Relaxed structures: I-42m Zr3GeO8(101) on P63mc GaN(11-20)

2 cells of Zr3GeO8(101) on 2 of GaN(11-20), with [010] along [0001]; the film is strained by +3.5% and −4.9% in the plane and +1.3% along its normal. The learned potential PET-MAD placed the film on the substrate, for up to three pairs of terminations. DFT then relaxed up to 6 Å on each side of the interface, with the rest of the substrate held and the rest of the film rigid, and the same atoms of each slab alone.

The interface (48 Ga, 8 Ge, 48 N, 64 O and 24 Zr atoms), relaxed in r2SCAN+rVV10:
192
Lattice="5.1828 0 0 0 11.0241 0 0 0 50.4" pbc="T T F"
N 3.25 0.934 6.793
N 0.658 4.575 6.794
N 3.25 6.446 6.793
N 0.658 10.087 6.794
Ga 5.057 0.725 7.022
Ga 2.465 4.783 7.02
Ga 5.057 6.237 7.022
Ga 2.465 10.295 7.02
Ga 2.592 1.857 8.342
Ga 5.181 3.653 8.341
Ga 2.592 7.369 8.342
Ga 5.181 9.165 8.341
N 0.642 1.835 8.38
N 3.233 3.675 8.38
N 0.642 7.347 8.38
N 3.233 9.187 8.38
N 3.223 0.927 9.97
Ga 5.177 0.911 9.998
N 0.632 4.583 9.969
Ga 2.586 4.6 9.997
N 3.223 6.439 9.97
Ga 5.177 6.424 9.998
N 0.632 10.095 9.969
Ga 2.586 10.112 9.997
N 0.639 1.837 11.564
Ga 2.591 1.837 11.564
Ga 0 3.675 11.564
N 3.23 3.675 11.564
N 0.639 7.349 11.564
Ga 2.591 7.349 11.564
Ga 0 9.187 11.564
N 3.23 9.187 11.564
Ga 0 0.919 13.156
N 3.23 0.919 13.156
N 0.639 4.593 13.156
Ga 2.591 4.593 13.156
Ga 0 6.431 13.156
N 3.23 6.431 13.156
N 0.639 10.105 13.156
Ga 2.591 10.105 13.156
N 0.639 1.837 14.747
Ga 2.591 1.837 14.747
Ga 0 3.675 14.747
N 3.23 3.675 14.747
N 0.639 7.349 14.747
Ga 2.591 7.349 14.747
Ga 0 9.187 14.747
N 3.23 9.187 14.747
Ga 0 0.919 16.338
N 3.23 0.919 16.338
N 0.639 4.593 16.338
Ga 2.591 4.593 16.338
Ga 0 6.431 16.338
N 3.23 6.431 16.338
N 0.639 10.105 16.338
Ga 2.591 10.105 16.338
N 0.639 1.837 17.929
Ga 2.591 1.837 17.929
Ga 0 3.675 17.929
N 3.23 3.675 17.929
N 0.639 7.349 17.929
Ga 2.591 7.349 17.929
Ga 0 9.187 17.929
N 3.23 9.187 17.929
Ga 0.001 0.918 19.515
N 3.232 0.915 19.513
N 0.645 4.603 19.501
Ga 2.594 4.608 19.507
Ga 0.003 6.438 19.528
N 3.233 6.44 19.525
N 0.641 10.108 19.508
Ga 2.592 10.101 19.525
N 0.639 1.852 21.1
Ga 2.589 1.853 21.08
Ga 0.005 3.691 21.077
N 3.237 3.688 21.095
N 0.643 7.343 21.114
Ga 2.593 7.349 21.125
Ga 0.005 9.174 21.085
N 3.232 9.19 21.133
N 0.631 10.125 22.645
Ga 0.002 0.913 22.685
N 3.234 0.926 22.661
N 0.657 4.609 22.656
Ga 2.603 4.627 22.673
N 3.257 6.451 22.726
Ga 2.576 10.12 22.714
Ga 0.034 6.461 22.784
Ga 2.596 1.854 24.207
Ga 0.012 3.637 24.164
Ga 5.182 9.124 24.187
N 0.655 1.82 24.292
N 3.248 3.677 24.263
N 0.696 7.405 24.293
Ga 2.572 7.406 24.285
N 3.231 9.247 24.374
O 0.828 10.174 25.519
O 3.352 0.677 25.583
O 0.7 4.59 25.627
O 3.39 6.551 25.79
Ge 2.6 10.068 26.02
Zr 2.806 4.682 26.135
Zr 0.209 1.056 26.299
O 4.154 2.916 26.853
O 1.533 2.603 26.963
O 3.52 8.967 27.142
Ge 0.279 4.096 27.395
O 1.693 11 27.552
O 1.535 5.527 27.683
Zr 4.49 7.347 27.678
O 4.075 5.246 27.81
O 4.309 0.437 27.984
Zr 2.704 1.631 28.381
O 0.736 8.617 28.939
O 0.752 3.782 29.074
O 3.376 7.088 29.319
O 3.402 3.176 29.456
Zr 0.057 10.496 29.493
Zr 2.441 5.014 29.56
O 1.072 1.284 29.718
O 3.69 0.842 30.436
O 1.135 6.451 30.503
Zr 2.276 8.258 30.578
Zr 5.09 2.757 30.654
O 4.101 9.376 30.962
O 1.487 10.209 31.144
O 1.488 4.008 31.244
O 4.029 4.828 31.151
Ge 2.576 0.471 31.789
Ge 5.168 5.983 31.789
O 1.475 1.727 32.386
O 4.067 7.239 32.386
O 4.133 2.532 32.472
O 1.541 8.044 32.472
Zr 2.471 3.711 32.923
Zr 5.063 9.223 32.923
O 3.639 0.086 33.164
O 1.048 5.598 33.164
O 3.554 5.182 33.871
O 0.963 10.694 33.871
Zr 5.128 1.501 34.077
Zr 2.536 7.013 34.077
O 0.966 3.332 34.283
O 3.557 8.844 34.283
O 3.646 2.918 34.994
O 1.054 8.43 34.994
Zr 5.063 4.801 35.227
Zr 2.472 10.313 35.227
O 4.131 0.472 35.683
O 1.54 5.984 35.683
O 1.474 1.275 35.766
O 4.065 6.787 35.766
Ge 2.576 2.529 36.364
Ge 5.168 8.041 36.364
O 1.475 3.785 36.962
O 4.133 4.59 37.048
O 4.067 9.297 36.962
O 1.541 10.102 37.048
Zr 5.063 0.258 37.499
Zr 2.471 5.77 37.499
O 3.639 2.144 37.74
O 1.048 7.656 37.74
O 0.97 1.699 38.446
O 3.562 7.211 38.446
Zr 5.146 3.531 38.648
Zr 2.555 9.043 38.648
O 0.968 5.37 38.827
O 3.559 10.882 38.827
O 3.719 4.959 39.598
O 1.128 10.471 39.598
Zr 2.467 1.306 39.808
Zr 5.059 6.818 39.808
O 4.139 2.464 40.288
O 1.532 3.252 40.307
O 1.548 7.976 40.288
O 4.124 8.764 40.307
Ge 2.712 4.397 40.933
Ge 0.12 9.909 40.933
O 4.132 0.162 41.403
O 1.541 5.674 41.403
O 1.614 1.12 41.759
O 4.205 6.632 41.759
Zr 5.031 2.256 42.208
Zr 2.44 7.768 42.208
O 3.772 4.07 42.297
O 1.181 9.582 42.297
Zr 0.265 5.434 42.959
Zr 2.857 10.946 42.959
O 0.906 3.614 43.254
O 3.497 9.126 43.254
O 4.016 1.36 43.68
O 1.425 6.872 43.68

The strained slab of I-42m Zr3GeO8(101) alone (8 Ge, 64 O and 24 Zr atoms), relaxed in r2SCAN+rVV10:
96
Lattice="5.1828 0 0 0 11.0241 0 0 0 32" pbc="T T F"
O 1.755 4.522 6.848
O 4.355 10.034 6.838
O 4.384 3.595 7.596
O 1.801 9.114 7.588
O 1.481 1.681 7.738
O 4.072 7.191 7.73
Ge 0.893 3.38 7.844
Ge 3.491 8.892 7.833
Zr 3.243 5.317 7.924
Zr 0.653 10.828 7.925
O 4.428 0.682 9.311
O 1.837 6.195 9.31
O 1.818 3.611 9.393
O 4.42 9.123 9.381
O 4.338 5.302 9.63
O 1.748 10.812 9.633
Zr 2.691 1.658 9.866
Zr 0.1 7.17 9.865
O 3.727 3.176 10.843
O 1.133 8.688 10.845
Zr 2.723 5.084 10.979
Zr 0.132 10.597 10.98
O 1.083 1.506 11.225
O 3.674 7.02 11.223
O 3.7 0.901 11.902
O 1.109 6.412 11.902
Zr 5.118 2.817 12.216
Zr 2.526 8.329 12.216
O 1.615 3.99 12.545
O 4.205 9.503 12.545
O 4.099 4.811 12.73
O 1.508 10.322 12.73
Ge 2.625 0.528 13.292
Ge 0.033 6.04 13.292
O 1.523 1.785 13.889
O 4.115 7.297 13.889
O 4.181 2.59 13.976
O 1.589 8.101 13.976
Zr 2.519 3.769 14.426
Zr 5.111 9.281 14.426
O 3.688 0.143 14.668
O 1.096 5.655 14.668
O 3.602 5.239 15.374
O 1.011 10.751 15.374
Zr 5.176 1.559 15.581
Zr 2.584 7.071 15.581
O 1.014 3.389 15.787
O 3.606 8.901 15.787
O 3.694 2.976 16.497
O 1.102 8.488 16.497
Zr 5.111 4.858 16.731
Zr 2.52 10.37 16.731
O 4.179 0.53 17.186
O 1.588 6.042 17.186
O 1.522 1.333 17.27
O 4.113 6.845 17.27
Ge 2.625 2.586 17.868
Ge 0.033 8.098 17.868
O 1.523 3.843 18.465
O 4.115 9.355 18.465
O 4.181 4.648 18.552
O 1.589 10.16 18.552
Zr 5.111 0.315 19.002
Zr 2.519 5.827 19.002
O 3.688 2.201 19.244
O 1.096 7.713 19.244
O 1.018 1.757 19.95
O 3.61 7.269 19.95
Zr 0.011 3.589 20.151
Zr 2.603 9.101 20.151
O 1.016 5.427 20.331
O 3.607 10.939 20.331
O 3.767 5.017 21.102
O 1.176 10.529 21.102
Zr 2.515 1.363 21.312
Zr 5.107 6.875 21.312
O 4.188 2.522 21.792
O 1.58 3.309 21.81
O 1.596 8.034 21.792
O 4.172 8.821 21.81
Ge 2.76 4.454 22.437
Ge 0.168 9.966 22.437
O 4.18 0.219 22.906
O 1.589 5.731 22.906
O 1.662 1.178 23.263
O 4.253 6.69 23.263
Zr 5.079 2.314 23.712
Zr 2.488 7.826 23.712
O 3.82 4.127 23.8
O 1.229 9.639 23.8
Zr 0.313 5.492 24.463
Zr 2.905 11.004 24.463
O 0.954 3.672 24.758
O 3.545 9.184 24.758
O 4.064 1.418 25.184
O 1.473 6.93 25.184

The interface (48 Ga, 8 Ge, 48 N, 64 O and 24 Zr atoms), relaxed in r2SCAN+rVV10:
192
Lattice="5.1828 0 0 0 11.0241 0 0 0 50.4" pbc="T T F"
N 3.25 0.934 6.656
N 0.658 4.575 6.657
N 3.25 6.446 6.656
N 0.658 10.087 6.657
Ga 5.057 0.725 6.884
Ga 2.465 4.783 6.882
Ga 5.057 6.237 6.884
Ga 2.465 10.295 6.882
N 0.642 1.835 8.243
Ga 2.592 1.857 8.205
N 3.233 3.675 8.243
Ga 5.181 3.653 8.204
N 0.642 7.347 8.243
Ga 2.592 7.369 8.205
N 3.233 9.187 8.243
Ga 5.181 9.165 8.204
N 3.223 0.927 9.832
N 0.632 4.583 9.832
N 3.223 6.439 9.832
N 0.632 10.095 9.832
Ga 5.177 0.911 9.86
Ga 2.586 4.6 9.86
Ga 5.177 6.424 9.86
Ga 2.586 10.112 9.86
N 0.639 1.837 11.427
Ga 2.591 1.837 11.427
Ga 0 3.675 11.427
N 3.23 3.675 11.427
N 0.639 7.349 11.427
Ga 2.591 7.349 11.427
Ga 0 9.187 11.427
N 3.23 9.187 11.427
Ga 0 0.919 13.018
N 3.23 0.919 13.018
N 0.639 4.593 13.018
Ga 2.591 4.593 13.018
Ga 0 6.431 13.018
N 3.23 6.431 13.018
N 0.639 10.105 13.018
Ga 2.591 10.105 13.018
N 0.639 1.837 14.609
Ga 2.591 1.837 14.609
Ga 0 3.675 14.609
N 3.23 3.675 14.609
N 0.639 7.349 14.609
Ga 2.591 7.349 14.609
Ga 0 9.187 14.609
N 3.23 9.187 14.609
Ga 0 0.919 16.201
N 3.23 0.919 16.201
N 0.639 4.593 16.201
Ga 2.591 4.593 16.201
Ga 0 6.431 16.201
N 3.23 6.431 16.201
N 0.639 10.105 16.201
Ga 2.591 10.105 16.201
N 0.639 1.837 17.792
Ga 2.591 1.837 17.792
Ga 0 3.675 17.792
N 3.23 3.675 17.792
N 0.639 7.349 17.792
Ga 2.591 7.349 17.792
Ga 0 9.187 17.792
N 3.23 9.187 17.792
N 3.23 0.922 19.373
Ga 5.177 0.913 19.356
N 0.646 4.592 19.38
Ga 2.599 4.59 19.404
Ga 0.008 6.421 19.378
N 3.237 6.432 19.39
N 0.635 10.1 19.376
Ga 2.585 10.113 19.38
N 0.64 1.832 20.903
Ga 2.582 1.865 20.944
Ga 0.019 3.668 20.979
N 3.241 3.711 21.027
N 0.642 7.342 20.97
Ga 2.592 7.37 20.953
N 3.218 9.202 20.977
Ga 5.17 9.176 20.956
N 3.225 0.934 22.528
Ga 5.168 0.889 22.498
N 0.676 4.61 22.56
Ga 0.02 6.408 22.557
N 3.252 6.502 22.617
N 0.62 10.057 22.551
Ga 2.56 10.159 22.574
Ga 2.626 4.645 22.672
Ga 2.463 2 23.949
N 0.62 1.805 23.953
Ga 2.513 7.637 23.971
Ga 0.014 3.526 24.062
Ga 5.105 9.123 24.1
N 0.661 7.273 24.183
N 3.204 9.34 24.216
N 3.326 3.772 24.262
O 1.055 4.241 25.577
O 0.26 9.983 25.707
O 2.679 1.703 25.794
Zr 0.521 6.151 26.09
Zr 3.792 0.119 26.303
Zr 2.77 3.635 26.55
O 4.541 7.668 26.687
O 2 7.367 26.758
O 4.972 1.595 26.871
O 4.062 5.183 26.993
Zr 0.904 9.005 27.417
O 2.097 10.745 27.437
O 1.706 5.129 27.966
O 4.621 10.421 28.195
Zr 3.419 6.769 28.283
Zr 0.913 1.272 28.423
O 2.534 2.539 28.478
O 5.084 3.148 29.003
O 5.085 7.987 28.976
O 2.468 8.703 28.953
Ge 0.918 4.481 29.437
Ge 3.524 9.999 29.557
O 2.439 0.294 30.033
O 4.966 5.719 29.991
O 5.065 0.982 30.182
O 2.505 6.513 30.161
Zr 3.474 2.282 30.468
O 2.075 4.083 30.739
Zr 0.888 7.67 30.682
O 4.552 9.627 30.936
O 4.533 3.664 31.557
O 1.941 9.176 31.557
Zr 3.515 5.495 31.763
Zr 0.923 11.007 31.763
O 1.944 1.813 31.969
O 4.536 7.325 31.969
O 4.624 1.4 32.68
O 2.033 6.912 32.68
Zr 0.859 3.283 32.913
Zr 3.45 8.795 32.913
O 2.518 4.466 33.369
O 5.109 9.978 33.369
O 5.043 5.269 33.452
O 2.452 10.781 33.452
Ge 3.555 1.011 34.051
Ge 0.964 6.523 34.051
O 2.454 2.267 34.648
O 5.045 7.779 34.648
O 5.111 3.072 34.734
O 2.52 8.584 34.734
Zr 3.45 4.252 35.185
Zr 0.858 9.764 35.185
O 4.618 0.626 35.426
O 2.026 6.138 35.426
O 1.941 0.21 36.133
O 4.533 5.722 36.133
Zr 0.923 2.042 36.339
Zr 3.515 7.554 36.339
O 1.944 3.872 36.545
O 4.536 9.384 36.545
O 4.624 3.458 37.256
O 2.033 8.97 37.256
Zr 0.859 5.341 37.489
Zr 3.45 10.853 37.489
O 5.109 1.012 37.945
O 2.518 6.524 37.945
O 2.452 1.815 38.028
O 5.043 7.327 38.028
Ge 3.585 3.041 38.653
Ge 0.993 8.553 38.653
O 2.55 4.339 39.205
O 5.142 9.851 39.205
O 0.028 5.123 39.409
O 2.619 10.636 39.409
Zr 0.94 0.797 39.671
Zr 3.532 6.309 39.671
O 4.651 2.584 39.994
O 2.059 8.096 39.994
O 2.029 2.198 40.677
O 4.62 7.71 40.677
Zr 0.988 3.947 41.031
Zr 3.579 9.459 41.031
O 4.781 0.315 41.229
O 2.189 5.827 41.229
Zr 3.623 1.947 42.19
Zr 1.032 7.459 42.19
O 2.185 0.187 42.346
O 4.777 5.699 42.346
O 0.032 3.043 42.436
O 2.623 8.555 42.436
O 2.632 3.73 42.657
O 0.041 9.242 42.657
Ge 3.133 5.413 42.829
Ge 0.542 10.925 42.829
O 4.622 0.842 43.743
O 2.031 6.354 43.743

The strained slab of I-42m Zr3GeO8(101) alone (8 Ge, 64 O and 24 Zr atoms), relaxed in r2SCAN+rVV10:
96
Lattice="5.1828 0 0 0 11.0241 0 0 0 32" pbc="T T F"
O 2.223 4.669 6.9
O 4.815 10.181 6.901
O 2.595 2.056 7.105
O 0.002 7.568 7.107
Zr 3.564 0.428 7.668
Zr 0.972 5.94 7.669
O 4.838 1.926 8.255
Zr 3.21 3.537 8.256
O 2.246 7.438 8.255
Zr 0.619 9.049 8.258
O 4.435 5.281 8.59
O 1.844 10.794 8.59
O 1.9 5.022 9.478
O 4.492 10.534 9.478
Zr 0.819 1.271 9.74
Zr 3.41 6.783 9.74
O 2.491 2.442 9.966
O 5.082 7.955 9.967
O 5 3.23 10.379
O 2.407 8.743 10.378
Ge 0.894 4.501 10.872
Ge 3.485 10.013 10.872
O 2.43 0.303 11.409
O 5.022 5.815 11.409
O 5.077 1.032 11.543
O 2.486 6.544 11.543
Zr 3.449 2.272 11.899
Zr 0.857 7.784 11.899
O 2.051 4.096 12.157
O 4.642 9.608 12.158
O 4.536 3.699 12.917
O 1.944 9.211 12.917
Zr 0.926 0.018 13.123
Zr 3.518 5.53 13.123
O 1.947 1.848 13.33
O 4.539 7.36 13.33
O 4.627 1.435 14.04
O 2.035 6.947 14.04
Zr 0.862 3.318 14.273
Zr 3.453 8.83 14.273
O 2.521 4.501 14.729
O 5.112 10.013 14.729
O 5.046 5.304 14.812
O 2.455 10.816 14.812
Ge 3.558 1.046 15.411
Ge 0.966 6.558 15.411
O 2.457 2.302 16.008
O 5.048 7.814 16.008
O 5.114 3.107 16.094
O 2.523 8.619 16.094
Zr 3.453 4.287 16.545
Zr 0.861 9.799 16.545
O 4.621 0.661 16.786
O 2.029 6.173 16.786
O 1.944 0.245 17.493
O 4.536 5.757 17.493
Zr 0.926 2.076 17.699
Zr 3.518 7.588 17.699
O 1.947 3.906 17.905
O 4.539 9.418 17.905
O 4.627 3.493 18.616
O 2.035 9.005 18.616
Zr 0.862 5.376 18.849
Zr 3.453 10.888 18.849
O 5.112 1.047 19.305
O 2.521 6.559 19.305
O 2.455 1.85 19.388
O 5.046 7.362 19.388
Ge 3.588 3.076 20.013
Ge 0.996 8.588 20.013
O 2.553 4.373 20.565
O 5.145 9.886 20.565
O 0.031 5.158 20.769
O 2.623 10.67 20.769
Zr 0.943 0.832 21.031
Zr 3.535 6.344 21.031
O 4.654 2.619 21.354
O 2.062 8.131 21.354
O 2.032 2.232 22.037
O 4.623 7.744 22.037
Zr 0.991 3.982 22.392
Zr 3.582 9.494 22.392
O 4.784 0.349 22.589
O 2.192 5.861 22.589
Zr 3.627 1.982 23.55
Zr 1.035 7.494 23.55
O 2.188 0.222 23.706
O 4.78 5.734 23.706
O 0.035 3.078 23.797
O 2.626 8.59 23.797
O 2.635 3.765 24.017
O 0.044 9.277 24.017
Ge 3.136 5.448 24.189
Ge 0.545 10.96 24.189
O 4.625 0.877 25.103
O 2.034 6.389 25.103

The interface (48 Ga, 8 Ge, 48 N, 64 O and 24 Zr atoms), relaxed in r2SCAN+rVV10:
192
Lattice="5.1828 0 0 0 11.0241 0 0 0 50.4" pbc="T T F"
N 3.25 0.934 6.727
N 0.658 4.575 6.728
N 3.25 6.446 6.727
N 0.658 10.087 6.728
Ga 5.057 0.725 6.955
Ga 2.465 4.783 6.953
Ga 5.057 6.237 6.955
Ga 2.465 10.295 6.953
N 0.642 1.835 8.314
Ga 2.592 1.857 8.276
N 3.233 3.675 8.314
Ga 5.181 3.653 8.275
N 0.642 7.347 8.314
Ga 2.592 7.369 8.276
N 3.233 9.187 8.314
Ga 5.181 9.165 8.275
N 3.223 0.927 9.904
Ga 5.177 0.911 9.931
N 0.632 4.583 9.903
Ga 2.586 4.6 9.931
N 3.223 6.439 9.904
Ga 5.177 6.424 9.931
N 0.632 10.095 9.903
Ga 2.586 10.112 9.931
N 0.639 1.837 11.498
Ga 2.591 1.837 11.498
Ga 0 3.675 11.498
N 3.23 3.675 11.498
N 0.639 7.349 11.498
Ga 2.591 7.349 11.498
Ga 0 9.187 11.498
N 3.23 9.187 11.498
Ga 0 0.919 13.089
N 3.23 0.919 13.089
N 0.639 4.593 13.089
Ga 2.591 4.593 13.089
Ga 0 6.431 13.089
N 3.23 6.431 13.089
N 0.639 10.105 13.089
Ga 2.591 10.105 13.089
N 0.639 1.837 14.681
Ga 2.591 1.837 14.681
Ga 0 3.675 14.681
N 3.23 3.675 14.681
N 0.639 7.349 14.681
Ga 2.591 7.349 14.681
Ga 0 9.187 14.681
N 3.23 9.187 14.681
Ga 0 0.919 16.272
N 3.23 0.919 16.272
N 0.639 4.593 16.272
Ga 2.591 4.593 16.272
Ga 0 6.431 16.272
N 3.23 6.431 16.272
N 0.639 10.105 16.272
Ga 2.591 10.105 16.272
N 0.639 1.837 17.863
Ga 2.591 1.837 17.863
Ga 0 3.675 17.863
N 3.23 3.675 17.863
N 0.639 7.349 17.863
Ga 2.591 7.349 17.863
Ga 0 9.187 17.863
N 3.23 9.187 17.863
N 0.636 4.598 19.438
Ga 2.583 4.584 19.431
N 3.222 6.426 19.436
Ga 5.17 6.432 19.436
Ga 0.009 0.934 19.485
N 3.237 0.912 19.466
N 0.647 10.123 19.45
Ga 2.601 10.11 19.468
N 3.235 3.616 20.954
Ga 5.172 3.645 21
N 0.616 7.397 21
Ga 2.564 7.37 20.993
Ga 5.176 9.232 21.021
N 0.653 1.813 21.118
Ga 2.616 1.787 21.095
N 3.223 9.205 21.087
Ga 2.578 4.529 22.535
N 0.651 4.652 22.517
N 3.19 6.361 22.508
Ga 5.112 6.43 22.55
N 3.274 0.863 22.731
N 0.666 10.153 22.69
Ga 0.049 0.988 22.815
Ga 2.617 10.067 22.768
Ga 5.097 8.957 23.919
N 3.26 3.7 24.031
Ga 5.087 3.853 24.046
Ga 2.397 7.124 24.036
N 0.532 7.263 24.163
N 3.251 8.919 24.247
Ga 2.724 1.955 24.256
N 0.767 2.011 24.369
O 3.727 1.359 25.801
O 0.057 4.486 25.9
O 2.494 6.527 25.853
Zr 0.393 2.529 26.415
Zr 3.295 8.386 26.402
O 2.18 9.998 26.554
Zr 1.032 5.854 27.133
O 2.02 3.936 27.205
O 4.749 9.699 27.173
Zr 3.219 0.364 27.484
O 4.511 7.064 27.667
O 1.459 1.431 27.771
O 4.24 2.411 28.033
O 1.876 7.878 27.95
Ge 0.699 9.138 28.438
Ge 3.135 3.705 28.549
O 4.367 4.861 29.065
O 1.808 5.617 29.096
O 1.754 10.354 29.185
O 4.258 0.17 29.275
Zr 3.494 6.827 29.523
Zr 0.744 1.274 29.742
O 4.797 8.687 29.794
O 2.167 3.138 29.911
O 4.883 2.771 30.623
O 2.34 8.208 30.595
Zr 0.753 4.59 30.796
Zr 3.31 10.056 30.818
O 4.918 6.417 30.968
O 2.285 0.88 31.056
O 4.823 0.445 31.722
O 2.231 5.957 31.722
Zr 3.405 2.327 31.956
Zr 0.814 7.839 31.956
O 1.746 3.511 32.411
O 4.337 9.023 32.411
O 4.403 4.314 32.495
O 1.812 9.826 32.495
Ge 0.709 0.055 33.093
Ge 3.3 5.567 33.093
O 1.81 1.312 33.69
O 4.402 6.824 33.69
O 4.335 2.116 33.777
O 1.744 7.629 33.777
Zr 0.814 3.296 34.227
Zr 3.405 8.808 34.227
O 2.237 5.182 34.468
O 4.829 10.694 34.468
O 4.914 4.766 35.175
O 2.323 10.278 35.175
Zr 3.341 1.086 35.382
Zr 0.749 6.598 35.382
O 2.32 2.916 35.588
O 4.911 8.428 35.588
O 4.823 2.503 36.298
O 2.231 8.015 36.298
Zr 3.405 4.385 36.531
Zr 0.814 9.897 36.531
O 4.337 0.057 36.987
O 1.746 5.569 36.987
O 1.812 0.86 37.07
O 4.403 6.372 37.07
Ge 0.709 2.113 37.669
Ge 3.3 7.625 37.669
O 1.81 3.37 38.266
O 4.402 8.882 38.266
O 4.335 4.175 38.353
O 1.744 9.687 38.353
Zr 0.853 5.349 38.802
Zr 3.445 10.861 38.802
O 4.749 1.694 38.952
O 2.158 7.205 38.952
O 2.272 1.248 39.794
O 4.864 6.76 39.794
Zr 3.333 3.096 39.92
Zr 0.742 8.608 39.92
O 2.297 4.894 40.205
O 4.889 10.406 40.205
O 4.755 4.393 41.029
O 2.163 9.905 41.029
Zr 0.883 0.752 41.223
Zr 3.474 6.265 41.223
O 4.305 1.859 41.398
O 1.714 7.371 41.398
O 1.869 2.854 41.862
O 4.46 8.366 41.862
Ge 0.555 3.962 42.485
Ge 3.146 9.474 42.485
O 1.632 0.646 43.037
O 4.224 6.158 43.037
Zr 3.366 1.686 43.099
O 1.524 5.309 43.09
Zr 0.775 7.198 43.099
O 4.115 10.821 43.09
O 4.726 3.149 43.675
O 2.135 8.662 43.675

The strained slab of I-42m Zr3GeO8(101) alone (8 Ge, 64 O and 24 Zr atoms), relaxed in r2SCAN+rVV10:
96
Lattice="5.1828 0 0 0 11.0241 0 0 0 32" pbc="T T F"
O 4.454 1.238 7.058
O 1.863 6.75 7.058
O 4.981 4.491 7.487
O 2.389 10.003 7.487
Zr 0.444 2.674 7.762
Zr 3.036 8.186 7.762
O 2.125 4.043 8.43
O 4.716 9.555 8.43
Zr 3.45 0.335 8.521
Zr 0.859 5.848 8.521
O 1.685 1.48 8.97
O 4.277 6.992 8.97
O 4.365 2.436 9.336
O 1.774 7.948 9.336
Ge 3.182 3.707 9.793
Ge 0.591 9.219 9.793
O 4.342 0.129 10.442
O 4.355 4.861 10.418
O 1.751 5.641 10.442
O 1.764 10.373 10.418
Zr 0.828 1.293 10.913
Zr 3.42 6.805 10.913
O 2.175 3.152 11.134
O 4.766 8.664 11.134
O 4.918 2.737 11.901
O 2.327 8.249 11.901
Zr 0.739 4.577 12.082
Zr 3.33 10.089 12.082
O 2.317 0.9 12.287
O 4.909 6.412 12.287
O 4.832 0.454 12.996
O 2.241 5.966 12.996
Zr 3.414 2.337 13.229
Zr 0.823 7.849 13.229
O 1.755 3.52 13.685
O 4.346 9.032 13.685
O 4.412 4.323 13.768
O 1.821 9.835 13.768
Ge 0.718 0.065 14.367
Ge 3.31 5.577 14.367
O 1.82 1.321 14.964
O 4.411 6.833 14.964
O 4.345 2.126 15.05
O 1.753 7.638 15.05
Zr 0.823 3.305 15.501
Zr 3.415 8.818 15.501
O 2.247 5.192 15.742
O 4.838 10.704 15.742
O 4.923 4.776 16.449
O 2.332 10.288 16.449
Zr 3.35 1.095 16.655
Zr 0.758 6.607 16.655
O 2.329 2.925 16.862
O 4.92 8.437 16.862
O 4.832 2.512 17.572
O 2.241 8.024 17.572
Zr 3.414 4.395 17.805
Zr 0.823 9.907 17.805
O 4.346 0.066 18.261
O 1.821 0.869 18.344
O 1.755 5.578 18.261
O 4.412 6.381 18.344
Ge 0.718 2.123 18.943
Ge 3.31 7.635 18.943
O 1.82 3.379 19.54
O 4.411 8.891 19.54
O 4.345 4.184 19.626
O 1.753 9.696 19.626
Zr 0.862 5.359 20.076
Zr 3.454 10.871 20.076
O 4.758 1.703 20.226
O 2.167 7.215 20.226
O 2.281 1.258 21.068
O 4.873 6.77 21.068
Zr 3.342 3.106 21.194
Zr 0.751 8.618 21.194
O 2.307 4.904 21.479
O 4.898 10.416 21.479
O 4.764 4.402 22.303
O 2.173 9.914 22.303
Zr 0.892 0.762 22.497
Zr 3.483 6.274 22.497
O 4.314 1.868 22.672
O 1.723 7.38 22.672
O 1.878 2.863 23.136
O 4.469 8.375 23.136
Ge 0.564 3.972 23.759
Ge 3.155 9.484 23.759
O 1.642 0.655 24.311
O 4.233 6.167 24.311
Zr 3.376 1.696 24.373
O 1.533 5.319 24.364
Zr 0.784 7.208 24.373
O 4.125 10.831 24.364
O 4.736 3.159 24.949
O 2.144 8.671 24.949
